Relaxed crystal structures

Li4MnSi2O7 (Cc), relaxed in HSE06:
{"group": "Cc", "cell": {"a": 13.3, "b": 5.418, "c": 8.04, "beta": 95.36}, "sites": [["Li", "4a", 0, 0.1464, 0], ["Li", "4a", 0.0697, 0.3226, 0.3529], ["Li", "4a", 0.1976, 0.3424, 0.0728], ["Li", "4a", 0.2714, 0.1922, 0.4255], ["Mn", "4a", 0.4252, 0.1602, 0.147], ["Si", "4a", 0.1414, 0.17, 0.7102], ["Si", "4a", 0.35, 0.3355, 0.7756], ["O", "4a", 0.0545, 0.3115, 0.8059], ["O", "4a", 0.1133, 0.1152, 0.1762], ["O", "4a", 0.1649, 0.3158, 0.544], ["O", "4a", 0.2499, 0.186, 0.8421], ["O", "4a", 0.3188, 0.3784, 0.2411], ["O", "4a", 0.3831, 0.1969, 0.6094], ["O", "4a", 0.4416, 0.3148, 0.9227]]}

Li2MnSiO4 (Pmn21), relaxed in HSE06:
{"group": "Pmn2_1", "cell": {"a": 6.296, "b": 5.359, "c": 4.974}, "sites": [["Li", "4b", 0.2492, 0.331, 0.99], ["Mn", "2a", 0.5, 0.8318, 0.9872], ["Si", "2a", 0, 0.8212, -0.003], ["O", "4b", 0.2124, 0.6797, 0.8844], ["O", "2a", 0, 0.1148, 0.9011], ["O", "2a", 0.5, 0.1862, 0.8256]]}

Li3MnO4 (Pmn21), relaxed in HSE06:
{"group": "Pmn2_1", "cell": {"a": 6.251, "b": 5.377, "c": 4.932}, "sites": [["Li", "4b", 0.2477, 0.3292, 0.987], ["Li", "2a", 0.5, 0.8399, 0.9863], ["Mn", "2a", 0, 0.8277, -0.0055], ["O", "4b", 0.2212, 0.6805, 0.8862], ["O", "2a", 0, 0.1244, 0.8885], ["O", "2a", 0.5, 0.1767, 0.8349]]}

Li6MnO4 (P42/nmc), relaxed in HSE06:
{"group": "P4_2/nmc", "origin": 2, "cell": {"a": 6.58, "c": 4.636}, "sites": [["Mn", "2b", 0.75, 0.25, 0.25], ["Li", "4d", 0.25, 0.25, 0.2151], ["Li", "8f", 0.4661, 0.5339, 0.25], ["O", "8g", 0.25, 0.0158, -0.026]]}

Li25MnO13 (C2/m), relaxed in HSE06:
{"group": "C2/m", "cell": {"a": 16.652, "b": 4.699, "c": 11.798, "beta": 134.72}, "sites": [["Li", "2a", 0, 0, 0], ["Li", "8j", 0.043, 0.2448, 0.239], ["Li", "8j", 0.0764, 0.2508, 0.4622], ["Li", "8j", 0.1136, 0.2499, 0.69], ["Li", "8j", 0.1552, 0.2459, 0.9208], ["Li", "8j", 0.1978, 0.2445, 0.1616], ["Li", "8j", 0.2344, 0.2517, 0.3897], ["Mn", "2b", 0, 0.5, 0], ["O", "2d", 0, 0.5, 0.5], ["O", "4i", 0.0382, 0, 0.7295], ["O", "4i", 0.1298, 0, 0.2162], ["O", "4i", 0.1889, 0, 0.6509], ["O", "4i", 0.2696, 0, 0.1175], ["O", "4i", 0.3483, 0, 0.5782], ["O", "4i", 0.4125, 0, 0.0425]]}

Li24MnO13(O2) (P-1), relaxed in HSE06:
{"group": "P-1", "cell": {"a": 9.802, "b": 8.39, "c": 4.672, "alpha": 106.86, "beta": 104.89, "gamma": 103.94}, "sites": [["Mn", "1a", 0, 0, 0], ["O", "2i", 0.0511, 0.0567, 0.4537], ["O", "2i", 0.182, 0.9358, 1.0412], ["O", "2i", 0.1195, 0.2399, 0.1093], ["O", "2i", 0.3813, 0.2231, 0.808], ["O", "2i", 0.0794, 0.619, 0.346], ["O", "2i", 0.425, 0.8583, 0.6382], ["O", "2i", 0.2748, 0.5548, 0.9122], ["O", "1h", 0.5, 0.5, 0.5], ["Li", "2i", 0.056, 0.8167, 0.2861], ["Li", "2i", 0.2058, 0.1117, 0.8386], ["Li", "2i", 0.3783, 0.037, 0.4525], ["Li", "2i", 0.409, 0.0463, 0.9626], ["Li", "2i", 0.2537, 0.7215, 0.2708], ["Li", "2i", 0.2162, 0.7365, 0.7564], ["Li", "2i", 0.2997, 0.3453, 0.562], ["Li", "2i", 0.3366, 0.3954, 0.0954], ["Li", "2i", 0.0771, 0.4167, 0.4693], ["Li", "2i", 0.1008, 0.4527, 0.0001], ["Li", "2i", 0.5346, 0.3227, 0.6818], ["Li", "2i", 0.5584, 0.3382, 0.2018]]}

Li2MnSiO4(O2) (P21/m), relaxed in HSE06:
{"group": "P2_1/m", "cell": {"a": 6.339, "b": 6.352, "c": 4.631, "beta": 95.13}, "sites": [["Mn", "2e", 0.2476, 0.25, 0.1654], ["Si", "2e", 0.7491, 0.25, -0.0063], ["Li", "2c", 0, 0, 0.5], ["Li", "2d", 0.5, 0, 0.5], ["O", "2e", 0.5435, 0.25, 0.1796], ["O", "2e", 0.9582, 0.25, 0.2308], ["O", "4f", 0.2473, 0.5443, 0.2147], ["O", "2e", 0.3352, 0.25, 0.5869], ["O", "2e", 0.1677, 0.25, 0.7661]]}

Li3MnSiO4(O2) (P21/m), relaxed in HSE06:
{"group": "P2_1/m", "cell": {"a": 7.03, "b": 6.36, "c": 4.718, "beta": 95.12}, "sites": [["Mn", "2e", 0.2499, 0.25, 0.1547], ["Si", "2e", 0.7487, 0.25, 0.0302], ["Li", "2c", 0, 0, 0.5], ["Li", "2d", 0.5, 0, 0.5], ["Li", "2e", 0.7542, 0.25, 0.525], ["O", "2e", 0.5692, 0.25, 0.2226], ["O", "2e", 0.9358, 0.25, 0.2601], ["O", "4f", 0.2521, 0.5521, 0.1936], ["O", "2e", 0.3267, 0.25, 0.5753], ["O", "2e", 0.1712, 0.25, 0.7529]]}

Li4Mn(O2)3 (R3c), relaxed in HSE06:
{"group": "R3c", "cell": {"a": 5.56, "c": 23.648}, "sites": [["Mn", "6a", 0, 0, 0], ["Li", "6a", 0, 0, 0.1555], ["Li", "18b", 0.6455, 0.0144, 0.0813], ["O", "18b", 0.3215, 0.0078, 0.0511], ["O", "18b", 0.2986, -0.0255, 0.1137]]}

Li4Mn(O2)3 (R3c), relaxed in PBE0:
{"group": "R3c", "cell": {"a": 5.56, "c": 23.637}, "sites": [["Mn", "6a", 0, 0, 0], ["Li", "6a", 0, 0, 0.1557], ["Li", "18b", 0.6456, 0.0145, 0.0814], ["O", "18b", 0.3216, 0.0078, 0.0511], ["O", "18b", 0.2986, -0.0254, 0.1137]]}

Li2MnSiO4 (Pc), relaxed in HSE06:
{"group": "Pn", "cell": {"a": 6.278, "b": 5.439, "c": 4.993, "beta": 90.17}, "sites": [["Mn", "2a", 0.25, 0.3345, 0.99], ["Li", "2a", 0.7567, 0.3163, 0.9924], ["Li", "2a", 0.5043, 0.8492, 0.9922], ["Si", "2a", 0.0052, 0.8298, -0.0021], ["O", "2a", 0.2207, 0.6942, 0.8862], ["O", "2a", 0.7909, 0.6799, 0.9009], ["O", "2a", 0.9995, 0.113, 0.8885], ["O", "2a", 0.5103, 0.1735, 0.8252]]}

LiMnSiO4 (Pc), relaxed in HSE06:
{"group": "Pn", "cell": {"a": 6.532, "b": 5.355, "c": 4.97, "beta": 88.2}, "sites": [["Mn", "2a", 0.25, 0.3259, 0.99], ["Li", "2a", 0.4957, 0.8275, 1.0099], ["Si", "2a", -0.0089, 0.8441, 0.0059], ["O", "2a", 0.1909, 0.6638, 0.9655], ["O", "2a", 0.7906, 0.7235, 0.8722], ["O", "2a", 0.0317, 0.1236, 0.884], ["O", "2a", 0.4501, 0.1332, 0.8346]]}
